Relaxed surfaces of Zn2GeO4 (R-3)

Miller indices refer to the conventional cell with roughly a = 14.3 Å, c = 9.6 Å. A slab's termination, or an adsorbate's site, needn't be the most stable one. Unless it was free, the lattice is the bulk crystal's, which may come from another functional.

A (10-10) slab (18 Ge, 72 O and 36 Zn atoms), relaxed in r2SCAN:
126
Lattice="9.5151 0 0 0 14.2493 0 0 0 26.2137" pbc="T T F"
O 7.225 9.488 6.99
O 3.432 9.359 7.077
O 7.948 5.977 7.243
Zn 7.208 7.694 7.475
Zn 4.104 10.953 7.762
Ge 7.218 10.732 8.141
O 5.307 7.306 8.184
Zn 0.884 11.063 8.25
O 5.764 11.717 8.246
O 8.66 11.745 8.157
Ge 3.813 8.224 8.331
O 2.514 11.96 8.27
O 2.335 2.679 8.408
O 5.676 2.149 8.465
O 8.569 2.115 8.465
O 2.49 7.141 8.676
Zn 2.206 4.514 8.767
Ge 8.461 5.7 8.879
Zn 5.452 5.596 9.014
Zn 0.783 1.84 9.091
Zn 3.94 1.941 9.102
Zn 0.866 7.742 9.219
Ge 7.119 1.748 9.291
O 8.595 7.417 9.401
O 0.991 14.048 9.442
O 0.47 4.998 9.457
Ge 2.463 13.149 9.635
Zn 8.771 13.266 9.6
O 3.883 14.128 9.554
O 7.157 14.204 9.645
O 3.855 4.911 9.721
O 7.084 4.991 9.699
O 4.018 9.411 9.724
Zn 5.567 13.199 9.659
O 0.741 9.749 9.819
O 7.294 9.954 9.826
Zn 5.527 10.014 10.777
Zn 2.543 10.123 10.773
Ge 8.785 10.197 10.781
O 7.085 2.324 10.988
O 2.426 12.03 11.012
O 0.742 2.298 11.081
O 3.898 2.493 11.068
O 8.892 11.903 11.085
O 5.526 11.911 11.186
Zn 0.682 4.211 11.331
Ge 3.88 4.205 11.352
Zn 7.04 4.16 11.465
O 2.4 4.75 12.135
O 5.325 4.781 12.152
O 8.656 4.796 12.322
O 8.712 9.326 12.282
O 2.282 0.294 12.538
Zn 4.023 1.208 12.461
Zn 7.188 1.182 12.493
Ge 0.825 1.281 12.48
O 5.444 9.216 12.539
O 2.511 9.295 12.536
O 5.587 0.064 12.599
O 8.908 0.253 12.618
Ge 5.543 12.584 12.8
Zn 2.355 12.646 12.866
Zn 8.732 12.607 12.894
Zn 7.16 8.728 13.348
Zn 0.783 8.767 13.32
Ge 3.972 8.79 13.413
O 0.607 6.872 13.596
O 3.928 7.06 13.615
Ge 8.69 5.844 13.733
Zn 2.327 5.943 13.72
O 7.233 6.831 13.676
O 7.004 12.079 13.677
O 4.071 12.158 13.675
Zn 5.492 5.917 13.753
O 0.859 2.329 13.891
O 0.803 12.048 13.932
O 4.19 2.344 14.062
O 7.115 2.374 14.079
Zn 2.475 2.965 14.748
Ge 5.635 2.92 14.861
Zn 8.833 2.913 14.883
O 3.989 9.463 15.027
O 5.617 4.631 15.146
O 8.774 4.826 15.133
O 0.623 9.471 15.128
O 2.43 4.8 15.225
O 7.089 9.344 15.202
Ge 0.73 11.177 15.433
Zn 6.972 11.251 15.441
Zn 3.988 11.36 15.437
O 2.221 11.42 16.388
O 8.774 11.625 16.395
O 2.431 2.133 16.515
O 5.66 2.214 16.493
O 5.497 11.963 16.49
O 2.358 7.17 16.569
Zn 0.744 8.108 16.613
Zn 3.948 8.175 16.554
Ge 7.053 8.225 16.579
O 5.632 7.246 16.659
O 9.045 2.127 16.757
O 8.525 7.326 16.772
O 0.92 13.957 16.812
Ge 2.396 5.376 16.923
Zn 8.649 13.632 16.995
Zn 5.575 5.184 17.112
Zn 8.733 5.284 17.123
Zn 4.063 1.528 17.2
Ge 1.054 1.424 17.335
Zn 7.309 2.611 17.447
O 7.025 14.233 17.538
O 0.946 5.009 17.749
O 3.84 4.975 17.749
O 7.18 4.446 17.806
O 7.002 9.414 17.944
Ge 5.702 13.15 17.883
O 3.751 9.657 17.968
Zn 8.631 10.311 17.964
O 4.208 14.068 18.03
O 0.855 9.629 18.057
Ge 2.297 10.642 18.073
Zn 5.411 10.42 18.452
Zn 2.307 13.68 18.738
O 1.567 1.148 18.971
O 6.084 12.015 19.137
O 2.291 11.886 19.224
